Relaxed structures: P63mc AlN(0001)A on Pnma CaSc2O4(100)

8 cells of AlN(0001)A on 2 of CaSc2O4(100), with [11-20] along [010]; the film is strained by +3.3% and +1.2% in the plane and −1.4% along its normal. The learned potential PET-MAD placed the film on the substrate, for up to three pairs of terminations. DFT then relaxed up to 6 Å on each side of the interface, with the rest of the substrate held and the rest of the film rigid, and the same atoms of each slab alone.

The interface (72 Al, 16 Ca, 72 N, 64 O and 32 Sc atoms), relaxed in r2SCAN+rVV10:
256
Lattice="6.2789 0 0 0 11.1033 0 0 0 53.76" pbc="T T F"
Ca 2.359 9.276 6.585
Ca 5.499 9.276 6.585
O 0.787 7.644 6.723
O 3.926 7.644 6.723
O 0.787 10.876 7.287
O 3.926 10.876 7.287
O 2.355 4.758 7.893
O 5.495 4.758 7.893
Sc 2.355 6.735 7.882
Sc 5.494 6.735 7.882
Sc 2.354 1.167 7.99
Sc 5.494 1.167 7.99
O 0.785 2.292 8.458
O 3.924 2.292 8.458
O 2.356 8.765 8.847
O 5.496 8.765 8.847
Sc 0.786 4.314 9.087
Sc 3.926 4.314 9.087
O 0.788 6.429 9.341
O 3.927 6.429 9.341
Sc 0.787 9.883 9.435
Sc 3.926 9.883 9.435
O 2.355 0.263 9.763
O 5.495 0.263 9.763
O 2.354 3.622 10.561
O 5.494 3.622 10.561
Ca 0.784 1.822 10.928
Ca 3.923 1.822 10.928
Ca 2.356 7.175 10.964
Ca 5.496 7.175 10.964
O 0.785 9.201 11.351
O 3.924 9.201 11.351
O 0.785 5.813 12.125
O 3.924 5.813 12.125
O 2.355 0.845 12.542
O 5.494 0.845 12.542
Sc 2.355 4.363 12.543
Sc 5.494 4.363 12.543
Sc 2.355 9.858 12.629
Sc 5.494 9.858 12.629
O 0.785 3.153 13.101
O 3.924 3.153 13.101
O 2.355 7.95 13.493
O 5.494 7.95 13.493
Sc 0.785 1.245 13.965
Sc 3.924 1.245 13.965
Sc 0.785 6.74 14.051
Sc 3.924 6.74 14.051
O 0.785 10.259 14.051
O 3.924 10.259 14.051
O 2.355 5.29 14.469
O 5.494 5.29 14.469
O 2.355 1.916 15.259
O 5.494 1.916 15.259
Ca 0.785 3.852 15.599
Ca 3.924 3.852 15.599
Ca 2.355 9.404 15.705
Ca 5.494 9.404 15.705
O 0.785 7.467 16.046
O 3.924 7.467 16.046
O 0.785 10.842 16.836
O 3.924 10.842 16.836
Sc 2.355 1.189 17.253
Sc 5.494 1.189 17.253
O 2.355 4.707 17.253
O 5.494 4.707 17.253
Sc 2.355 6.797 17.34
Sc 5.494 6.797 17.34
O 0.785 2.398 17.812
O 3.924 2.398 17.812
O 2.355 8.705 18.203
O 5.494 8.705 18.203
Sc 0.785 4.306 18.675
Sc 3.924 4.306 18.675
O 0.785 6.396 18.762
O 3.924 6.396 18.762
Sc 0.785 9.915 18.762
Sc 3.924 9.915 18.762
O 2.355 0.261 19.18
O 5.494 0.261 19.18
O 2.349 3.633 19.926
O 5.5 3.634 19.926
Ca 0.786 1.638 20.309
Ca 3.925 1.626 20.313
Ca 2.354 7.336 20.373
Ca 5.495 7.333 20.372
O 0.785 9.177 20.809
O 3.925 9.198 20.823
O 0.785 5.809 21.496
O 3.925 5.792 21.489
Sc 2.371 4.303 21.859
Sc 5.479 4.303 21.86
O 2.394 0.757 21.973
O 5.458 0.757 21.973
O 3.925 3.113 22.297
Sc 2.353 9.799 22.281
Sc 5.505 9.797 22.272
O 0.786 3.112 22.357
O 2.377 7.834 22.884
O 5.473 7.835 22.884
Sc 0.786 1.092 23.338
Sc 3.925 6.646 23.29
Sc 0.785 6.68 23.288
Sc 3.926 1.321 23.375
O 0.786 10.236 23.428
O 2.339 5.298 23.842
O 5.511 5.298 23.842
O 3.923 10.351 23.931
O 2.32 1.979 24.492
O 5.531 1.978 24.493
Ca 0.786 3.735 24.563
Ca 3.925 4.363 25.431
Al 3.925 10.129 25.831
Al 2.309 1.723 26.272
Al 5.542 1.723 26.272
Al 2.389 7.377 26.552
Al 5.462 7.377 26.552
N 2.523 9.145 26.607
N 5.328 9.145 26.607
N 3.925 0.823 26.658
N 3.926 6.409 26.653
N 0.786 0.924 26.76
N 2.257 3.572 26.79
N 5.595 3.571 26.79
N 0.786 6.431 26.768
Al 0.786 4.575 27.086
Al 2.368 9.308 28.455
Al 5.483 9.308 28.455
Al 0.786 0.836 28.551
Al 3.926 0.818 28.56
Al 2.46 3.541 28.63
Al 5.391 3.541 28.63
Al 3.926 6.343 28.572
Al 0.786 6.521 28.758
N 0.786 4.601 29.081
N 2.387 7.379 29.105
N 5.464 7.38 29.105
N 0.786 10.115 29.142
N 2.38 1.758 29.187
N 5.472 1.758 29.187
N 3.926 4.563 29.212
N 3.926 10.14 29.158
Al 0.786 4.559 31.044
Al 2.376 7.373 31.038
Al 5.476 7.373 31.038
Al 0.786 10.115 31.021
Al 3.926 10.123 31.032
Al 2.361 1.769 31.056
Al 5.491 1.769 31.056
Al 3.926 4.569 31.084
N 0.786 0.855 31.603
N 3.926 0.855 31.603
N 2.356 3.631 31.603
N 5.496 3.631 31.603
N 0.786 6.407 31.603
N 3.926 6.407 31.603
N 2.356 9.182 31.603
N 5.496 9.182 31.603
Al 0.787 0.859 33.507
Al 3.926 0.859 33.507
Al 2.356 3.635 33.507
Al 5.496 3.635 33.507
Al 0.787 6.411 33.507
Al 3.926 6.411 33.507
Al 2.356 9.187 33.507
Al 5.496 9.187 33.507
N 2.356 1.797 34.054
N 5.496 1.797 34.054
N 0.786 4.573 34.054
N 3.926 4.573 34.054
N 2.356 7.348 34.054
N 5.496 7.348 34.054
N 0.786 10.124 34.054
N 3.926 10.124 34.054
Al 2.356 1.792 35.956
Al 5.495 1.792 35.956
Al 0.786 4.568 35.956
Al 3.926 4.568 35.956
Al 2.356 7.344 35.956
Al 5.495 7.344 35.956
Al 0.786 10.12 35.956
Al 3.926 10.12 35.956
N 0.786 0.855 36.504
N 3.926 0.855 36.504
N 2.356 3.631 36.504
N 5.496 3.631 36.504
N 0.786 6.407 36.504
N 3.926 6.407 36.504
N 2.356 9.182 36.504
N 5.496 9.182 36.504
Al 0.787 0.859 38.408
Al 3.926 0.859 38.408
Al 2.356 3.635 38.408
Al 5.496 3.635 38.408
Al 0.787 6.411 38.408
Al 3.926 6.411 38.408
Al 2.356 9.187 38.408
Al 5.496 9.187 38.408
N 2.356 1.797 38.955
N 5.496 1.797 38.955
N 0.786 4.573 38.955
N 3.926 4.573 38.955
N 2.356 7.348 38.955
N 5.496 7.348 38.955
N 0.786 10.124 38.955
N 3.926 10.124 38.955
Al 2.356 1.792 40.858
Al 5.495 1.792 40.858
Al 0.786 4.568 40.858
Al 3.926 4.568 40.858
Al 2.356 7.344 40.858
Al 5.495 7.344 40.858
Al 0.786 10.12 40.858
Al 3.926 10.12 40.858
N 0.786 0.855 41.406
N 3.926 0.855 41.406
N 2.356 3.631 41.406
N 5.496 3.631 41.406
N 0.786 6.407 41.406
N 3.926 6.407 41.406
N 2.356 9.182 41.406
N 5.496 9.182 41.406
Al 0.783 0.856 43.302
Al 3.906 0.865 43.286
Al 5.5 3.64 43.3
Al 2.353 3.651 43.303
Al 0.767 6.417 43.286
Al 3.923 6.407 43.302
Al 2.361 9.192 43.3
Al 5.492 9.203 43.303
N 2.328 1.812 43.812
N 5.501 1.799 43.788
N 0.776 4.575 43.81
N 2.362 7.351 43.788
N 5.467 7.364 43.812
N 3.915 10.126 43.81
N 3.934 4.573 44.017
N 0.795 10.125 44.017
Al 5.394 1.75 45.666
Al 2.453 1.759 45.674
Al 0.791 4.685 45.67
Al 2.255 7.301 45.666
Al 5.593 7.311 45.674
Al 3.93 10.237 45.67
Al 3.929 4.574 46.009
Al 0.789 10.125 46.009
N 3.937 0.875 46.138
N 0.797 6.426 46.138
N 0.786 1.035 46.38
N 2.241 3.581 46.438
N 5.615 3.568 46.395
N 3.925 6.586 46.38
N 2.475 9.12 46.395
N 5.381 9.132 46.438
Al 0.778 2.694 47.219
Al 3.917 8.246 47.219

The strained slab of P63mc AlN(0001)A alone (72 Al and 72 N atoms), relaxed in r2SCAN+rVV10:
144
Lattice="6.2789 0 0 0 11.1033 0 0 0 34.56" pbc="T T F"
Al 2.32 1.817 6.916
Al 5.534 1.817 6.916
Al 0.788 4.539 6.91
Al 2.394 7.368 6.916
Al 5.46 7.368 6.916
Al 3.927 10.091 6.91
N 0.788 0.933 7.115
N 3.927 0.861 7.093
N 2.292 3.593 7.114
N 5.562 3.593 7.114
N 0.788 6.413 7.093
N 3.927 6.485 7.115
N 2.423 9.145 7.114
N 5.431 9.145 7.114
Al 0.788 0.812 8.96
Al 2.4 3.664 8.963
Al 5.454 3.664 8.963
Al 3.927 6.363 8.96
Al 2.314 9.216 8.963
Al 5.54 9.216 8.963
Al 3.927 0.863 9.081
Al 0.788 6.415 9.081
N 2.362 1.797 9.543
N 5.492 1.797 9.543
N 0.788 4.584 9.54
N 2.353 7.349 9.543
N 5.502 7.349 9.543
N 3.927 10.135 9.54
N 3.927 4.577 9.599
N 0.788 10.128 9.599
Al 2.353 1.797 11.451
Al 5.502 1.797 11.451
Al 0.788 4.565 11.451
Al 3.927 4.57 11.467
Al 2.362 7.348 11.451
Al 5.492 7.348 11.451
Al 0.788 10.122 11.467
Al 3.927 10.116 11.451
N 0.788 0.856 12.015
N 3.927 0.856 12.015
N 2.358 3.632 12.015
N 5.497 3.632 12.015
N 0.788 6.408 12.015
N 3.927 6.408 12.015
N 2.358 9.184 12.015
N 5.497 9.184 12.015
Al 0.788 0.861 13.918
Al 3.927 0.861 13.918
Al 2.358 3.637 13.918
Al 5.497 3.637 13.918
Al 0.788 6.412 13.918
Al 3.927 6.412 13.918
Al 2.358 9.188 13.918
Al 5.497 9.188 13.918
N 2.358 1.798 14.465
N 5.497 1.798 14.465
N 0.788 4.574 14.465
N 3.927 4.574 14.465
N 2.358 7.35 14.465
N 5.497 7.35 14.465
N 0.788 10.126 14.465
N 3.927 10.126 14.465
Al 2.357 1.794 16.368
Al 5.497 1.794 16.368
Al 0.788 4.569 16.368
Al 3.927 4.569 16.368
Al 2.357 7.345 16.368
Al 5.497 7.345 16.368
Al 0.788 10.121 16.368
Al 3.927 10.121 16.368
N 0.788 0.856 16.916
N 3.927 0.856 16.916
N 2.358 3.632 16.916
N 5.497 3.632 16.916
N 0.788 6.408 16.916
N 3.927 6.408 16.916
N 2.358 9.184 16.916
N 5.497 9.184 16.916
Al 0.788 0.861 18.82
Al 3.927 0.861 18.82
Al 2.358 3.637 18.82
Al 5.497 3.637 18.82
Al 0.788 6.412 18.82
Al 3.927 6.412 18.82
Al 2.358 9.188 18.82
Al 5.497 9.188 18.82
N 2.358 1.798 19.367
N 5.497 1.798 19.367
N 0.788 4.574 19.367
N 3.927 4.574 19.367
N 2.358 7.35 19.367
N 5.497 7.35 19.367
N 0.788 10.126 19.367
N 3.927 10.126 19.367
Al 2.357 1.794 21.269
Al 5.497 1.794 21.269
Al 0.788 4.569 21.269
Al 3.927 4.569 21.269
Al 2.357 7.345 21.269
Al 5.497 7.345 21.269
Al 0.788 10.121 21.269
Al 3.927 10.121 21.269
N 0.788 0.856 21.817
N 3.927 0.856 21.817
N 2.358 3.632 21.817
N 5.497 3.632 21.817
N 0.788 6.408 21.817
N 3.927 6.408 21.817
N 2.358 9.184 21.817
N 5.497 9.184 21.817
Al 0.785 0.857 23.713
Al 3.908 0.867 23.697
Al 5.502 3.642 23.711
Al 2.354 3.652 23.714
Al 0.768 6.418 23.697
Al 3.924 6.409 23.713
Al 2.362 9.193 23.711
Al 5.494 9.204 23.714
N 2.329 1.814 24.223
N 5.503 1.801 24.199
N 0.777 4.576 24.221
N 2.363 7.353 24.199
N 5.468 7.366 24.223
N 3.917 10.128 24.221
N 3.936 4.575 24.429
N 0.796 10.126 24.429
Al 2.454 1.76 26.086
Al 5.396 1.751 26.077
Al 0.792 4.686 26.082
Al 2.256 7.303 26.077
Al 5.594 7.312 26.086
Al 3.932 10.238 26.082
Al 3.93 4.575 26.421
Al 0.791 10.127 26.421
N 3.938 0.876 26.549
N 0.799 6.428 26.549
N 0.787 1.036 26.792
N 2.243 3.582 26.849
N 5.616 3.57 26.807
N 3.926 6.588 26.792
N 2.477 9.121 26.807
N 5.382 9.134 26.849
Al 0.779 2.696 27.631
Al 3.919 8.247 27.631

The interface (72 Al, 16 Ca, 72 N, 64 O and 32 Sc atoms), relaxed in r2SCAN+rVV10:
256
Lattice="6.2789 0 0 0 11.1033 0 0 0 53.76" pbc="T T F"
Ca 2.359 9.276 6.749
Ca 5.499 9.276 6.749
O 0.787 7.644 6.887
O 3.926 7.644 6.887
O 0.787 10.876 7.451
O 3.926 10.876 7.451
Sc 2.355 6.735 8.046
Sc 5.494 6.735 8.046
O 2.355 4.758 8.057
O 5.495 4.758 8.057
Sc 2.354 1.167 8.155
Sc 5.494 1.167 8.155
O 0.785 2.292 8.622
O 3.924 2.292 8.622
O 2.356 8.765 9.012
O 5.496 8.765 9.012
Sc 0.786 4.314 9.251
Sc 3.926 4.314 9.251
O 0.788 6.429 9.505
O 3.927 6.429 9.505
Sc 0.787 9.883 9.599
Sc 3.926 9.883 9.599
O 2.355 0.263 9.927
O 5.495 0.263 9.927
O 2.354 3.622 10.725
O 5.494 3.622 10.725
Ca 0.784 1.822 11.092
Ca 3.923 1.822 11.092
Ca 2.356 7.175 11.128
Ca 5.496 7.175 11.128
O 0.785 9.201 11.515
O 3.924 9.201 11.515
O 0.785 5.813 12.289
O 3.924 5.813 12.289
O 2.355 0.845 12.707
O 5.494 0.845 12.707
Sc 2.355 4.363 12.707
Sc 5.494 4.363 12.707
Sc 2.355 9.858 12.793
Sc 5.494 9.858 12.793
O 0.785 3.153 13.265
O 3.924 3.153 13.265
O 2.355 7.95 13.657
O 5.494 7.95 13.657
Sc 0.785 1.245 14.129
Sc 3.924 1.245 14.129
Sc 0.785 6.74 14.215
Sc 3.924 6.74 14.215
O 0.785 10.259 14.215
O 3.924 10.259 14.215
O 2.355 5.29 14.633
O 5.494 5.29 14.633
O 2.355 1.916 15.423
O 5.494 1.916 15.423
Ca 0.785 3.852 15.763
Ca 3.924 3.852 15.763
Ca 2.355 9.404 15.87
Ca 5.494 9.404 15.87
O 0.785 7.467 16.21
O 3.924 7.467 16.21
O 0.785 10.842 17
O 3.924 10.842 17
Sc 2.355 1.189 17.418
Sc 5.494 1.189 17.418
O 2.355 4.707 17.417
O 5.494 4.707 17.417
Sc 2.355 6.797 17.504
Sc 5.494 6.797 17.504
O 0.785 2.398 17.976
O 3.924 2.398 17.976
O 2.355 8.705 18.368
O 5.494 8.705 18.368
Sc 0.785 4.306 18.84
Sc 3.924 4.306 18.84
O 0.785 6.396 18.926
O 3.924 6.396 18.926
Sc 0.785 9.915 18.926
Sc 3.924 9.915 18.926
O 2.355 0.261 19.344
O 5.494 0.261 19.344
O 2.355 3.64 20.122
O 5.495 3.633 20.147
Ca 3.92 1.643 20.496
Ca 0.792 1.651 20.497
Ca 5.485 7.337 20.541
Ca 2.364 7.354 20.535
O 0.78 9.202 20.887
O 3.932 9.2 20.889
O 0.772 5.813 21.715
O 3.943 5.797 21.728
Sc 2.371 4.421 22.005
Sc 5.479 4.387 22.048
O 2.361 0.885 22.176
O 5.495 0.897 22.164
Sc 5.499 9.84 22.337
Sc 2.357 9.868 22.305
O 0.838 3.229 22.695
O 3.875 3.225 22.706
O 2.342 7.858 22.878
O 5.507 7.86 22.896
Sc 0.788 6.832 23.494
Sc 0.749 1.134 23.585
Sc 3.969 1.128 23.596
O 0.806 10.239 23.555
O 3.91 10.232 23.557
Sc 3.919 6.95 23.659
O 5.519 5.349 24.182
O 2.339 5.392 24.168
O 5.483 2.404 24.701
Ca 0.828 3.912 24.801
Ca 3.898 3.942 24.8
N 5.513 0.975 25.119
O 2.355 1.736 25.108
N 3.918 7.54 25.718
Al 2.35 1.078 26.779
Al 2.499 6.767 26.766
Al 5.337 6.774 26.768
Al 3.908 9.118 26.826
Al 5.47 0.946 26.927
Al 0.789 9.327 27.085
N 3.865 0.031 27.427
N 0.765 5.695 27.437
N 0.814 0.097 27.496
N 3.918 5.614 27.592
N 5.516 8.498 27.645
N 5.48 2.826 27.655
N 2.332 2.873 27.66
N 2.318 8.468 27.653
Al 3.917 3.811 27.8
Al 0.755 3.858 27.757
Al 3.888 0.044 29.351
Al 0.788 0.079 29.413
Al 0.77 5.859 29.383
Al 3.912 5.803 29.469
Al 2.347 8.486 29.496
Al 5.478 8.497 29.492
Al 2.329 2.775 29.581
Al 5.487 2.759 29.584
N 0.764 3.838 29.912
N 3.913 3.811 29.938
N 2.346 0.998 30.034
N 5.472 0.977 30.018
N 2.338 6.636 30.041
N 5.483 6.644 30.039
N 0.775 9.395 30.049
N 3.909 9.389 30.05
Al 2.34 1.042 31.928
Al 5.479 1.042 31.928
Al 0.77 3.818 31.928
Al 3.91 3.818 31.928
Al 2.34 6.594 31.928
Al 5.479 6.594 31.928
Al 0.77 9.37 31.928
Al 3.91 9.37 31.928
N 0.771 0.105 32.476
N 3.91 0.105 32.476
N 2.34 2.881 32.476
N 5.48 2.881 32.476
N 0.771 5.657 32.476
N 3.91 5.657 32.476
N 2.34 8.432 32.476
N 5.48 8.432 32.476
Al 0.771 0.109 34.38
Al 3.91 0.109 34.38
Al 2.341 2.885 34.38
Al 5.48 2.885 34.38
Al 0.771 5.661 34.38
Al 3.91 5.661 34.38
Al 2.341 8.437 34.38
Al 5.48 8.437 34.38
N 2.34 1.047 34.927
N 5.48 1.047 34.927
N 0.771 3.823 34.927
N 3.91 3.823 34.927
N 2.34 6.599 34.927
N 5.48 6.599 34.927
N 0.771 9.374 34.927
N 3.91 9.374 34.927
Al 2.34 1.042 36.83
Al 5.479 1.042 36.83
Al 0.77 3.818 36.83
Al 3.91 3.818 36.83
Al 2.34 6.594 36.83
Al 5.479 6.594 36.83
Al 0.77 9.37 36.83
Al 3.91 9.37 36.83
N 0.771 0.105 37.378
N 3.91 0.105 37.378
N 2.34 2.881 37.378
N 5.48 2.881 37.378
N 0.771 5.657 37.378
N 3.91 5.657 37.378
N 2.34 8.432 37.378
N 5.48 8.432 37.378
Al 0.771 0.109 39.281
Al 3.91 0.109 39.281
Al 2.341 2.885 39.281
Al 5.48 2.885 39.281
Al 0.771 5.661 39.281
Al 3.91 5.661 39.281
Al 2.341 8.437 39.281
Al 5.48 8.437 39.281
N 2.34 1.047 39.828
N 5.48 1.047 39.828
N 0.771 3.823 39.828
N 3.91 3.823 39.828
N 2.34 6.599 39.828
N 5.48 6.599 39.828
N 0.771 9.374 39.828
N 3.91 9.374 39.828
Al 2.34 1.042 41.731
Al 5.479 1.042 41.731
Al 0.77 3.818 41.731
Al 3.91 3.818 41.731
Al 2.34 6.594 41.731
Al 5.479 6.594 41.731
Al 0.77 9.37 41.731
Al 3.91 9.37 41.731
N 0.771 0.105 42.279
N 3.91 0.105 42.279
N 2.34 2.881 42.279
N 5.48 2.881 42.279
N 0.771 5.657 42.279
N 3.91 5.657 42.279
N 2.34 8.432 42.279
N 5.48 8.432 42.279
Al 0.77 0.077 44.181
Al 3.909 0.11 44.151
Al 2.369 2.905 44.18
Al 5.449 2.904 44.18
Al 3.91 5.628 44.181
Al 0.77 5.662 44.151
Al 2.309 8.456 44.18
Al 5.509 8.456 44.18
N 2.366 1.033 44.72
N 5.453 1.033 44.719
N 3.909 3.826 44.688
N 0.77 3.856 44.723
N 2.314 6.584 44.719
N 5.506 6.585 44.72
N 0.77 9.378 44.688
N 3.909 9.408 44.723
Al 2.11 1.182 46.569
Al 5.708 1.18 46.567
Al 0.767 3.537 46.567
Al 3.909 3.82 46.649
Al 2.568 6.732 46.567
Al 5.25 6.734 46.569
Al 3.906 9.089 46.567
Al 0.769 9.372 46.649
N 0.77 0.083 47.061
N 2.364 2.891 47.059
N 5.45 2.887 47.062
N 3.909 5.635 47.061
N 2.311 8.439 47.062
N 5.503 8.442 47.059

The strained slab of P63mc AlN(0001)A alone (72 Al and 72 N atoms), relaxed in r2SCAN+rVV10:
144
Lattice="6.2789 0 0 0 11.1033 0 0 0 34.56" pbc="T T F"
N 3.916 7.429 6.614
N 3.917 11.039 7.194
Al 3.917 9.058 7.476
Al 2.563 6.756 7.725
Al 5.271 6.757 7.724
Al 0.778 3.904 7.773
Al 2.402 1.063 7.914
Al 5.432 1.063 7.914
N 0.777 5.798 8.19
Al 3.917 3.852 8.256
N 0.778 0.209 8.409
N 2.327 2.919 8.395
N 5.508 2.919 8.395
Al 0.778 9.447 8.372
N 3.917 5.626 8.548
N 2.338 8.552 8.489
N 5.496 8.553 8.489
N 3.917 0.409 8.717
Al 0.778 5.772 10.214
Al 0.778 0.222 10.402
Al 2.319 2.934 10.375
Al 5.515 2.934 10.375
Al 3.917 5.734 10.402
Al 2.389 8.489 10.368
Al 5.446 8.489 10.368
Al 3.917 0.138 10.494
N 2.335 1.121 10.948
N 5.5 1.121 10.948
N 0.778 3.917 10.872
N 3.917 3.856 10.885
N 2.337 6.661 10.91
N 5.497 6.661 10.91
N 0.778 9.461 10.856
N 3.917 9.422 10.966
Al 2.347 1.108 12.827
Al 5.487 1.108 12.827
Al 0.778 3.884 12.827
Al 3.917 3.884 12.827
Al 2.347 6.66 12.827
Al 5.487 6.66 12.827
Al 0.778 9.435 12.827
Al 3.917 9.435 12.827
N 0.778 0.171 13.375
N 3.917 0.171 13.375
N 2.348 2.946 13.375
N 5.487 2.946 13.375
N 0.778 5.722 13.375
N 3.917 5.722 13.375
N 2.348 8.498 13.375
N 5.487 8.498 13.375
Al 0.778 0.175 15.278
Al 3.918 0.175 15.278
Al 2.348 2.951 15.278
Al 5.487 2.951 15.278
Al 0.778 5.727 15.278
Al 3.918 5.727 15.278
Al 2.348 8.503 15.278
Al 5.487 8.503 15.278
N 2.348 1.113 15.825
N 5.487 1.113 15.825
N 0.778 3.888 15.825
N 3.917 3.888 15.825
N 2.348 6.664 15.825
N 5.487 6.664 15.825
N 0.778 9.44 15.825
N 3.917 9.44 15.825
Al 2.347 1.108 17.728
Al 5.487 1.108 17.728
Al 0.778 3.884 17.728
Al 3.917 3.884 17.728
Al 2.347 6.66 17.728
Al 5.487 6.66 17.728
Al 0.778 9.435 17.728
Al 3.917 9.435 17.728
N 0.778 0.171 18.276
N 3.917 0.171 18.276
N 2.348 2.946 18.276
N 5.487 2.946 18.276
N 0.778 5.722 18.276
N 3.917 5.722 18.276
N 2.348 8.498 18.276
N 5.487 8.498 18.276
Al 0.778 0.175 20.18
Al 3.918 0.175 20.18
Al 2.348 2.951 20.18
Al 5.487 2.951 20.18
Al 0.778 5.727 20.18
Al 3.918 5.727 20.18
Al 2.348 8.503 20.18
Al 5.487 8.503 20.18
N 2.348 1.113 20.727
N 5.487 1.113 20.727
N 0.778 3.888 20.727
N 3.917 3.888 20.727
N 2.348 6.664 20.727
N 5.487 6.664 20.727
N 0.778 9.44 20.727
N 3.917 9.44 20.727
Al 2.347 1.108 22.63
Al 5.487 1.108 22.63
Al 0.778 3.884 22.63
Al 3.917 3.884 22.63
Al 2.347 6.66 22.63
Al 5.487 6.66 22.63
Al 0.778 9.435 22.63
Al 3.917 9.435 22.63
N 0.778 0.171 23.177
N 3.917 0.171 23.177
N 2.348 2.946 23.177
N 5.487 2.946 23.177
N 0.778 5.722 23.177
N 3.917 5.722 23.177
N 2.348 8.498 23.177
N 5.487 8.498 23.177
Al 3.917 0.176 25.049
Al 0.777 5.728 25.049
Al 0.777 0.142 25.079
Al 2.377 2.97 25.079
Al 5.456 2.97 25.078
Al 3.917 5.694 25.079
Al 2.317 8.521 25.078
Al 5.516 8.522 25.079
N 2.374 1.099 25.619
N 5.461 1.098 25.617
N 0.777 3.922 25.621
N 3.917 3.892 25.587
N 2.321 6.65 25.617
N 5.513 6.65 25.619
N 0.777 9.444 25.587
N 3.916 9.474 25.621
Al 2.117 1.248 27.467
Al 5.715 1.246 27.465
Al 0.774 3.603 27.465
Al 3.916 3.886 27.547
Al 2.576 6.798 27.465
Al 5.257 6.799 27.467
Al 3.914 9.154 27.465
Al 0.776 9.438 27.547
N 0.777 0.149 27.959
N 2.371 2.956 27.957
N 5.457 2.953 27.96
N 3.917 5.701 27.959
N 2.318 8.504 27.96
N 5.511 8.508 27.957
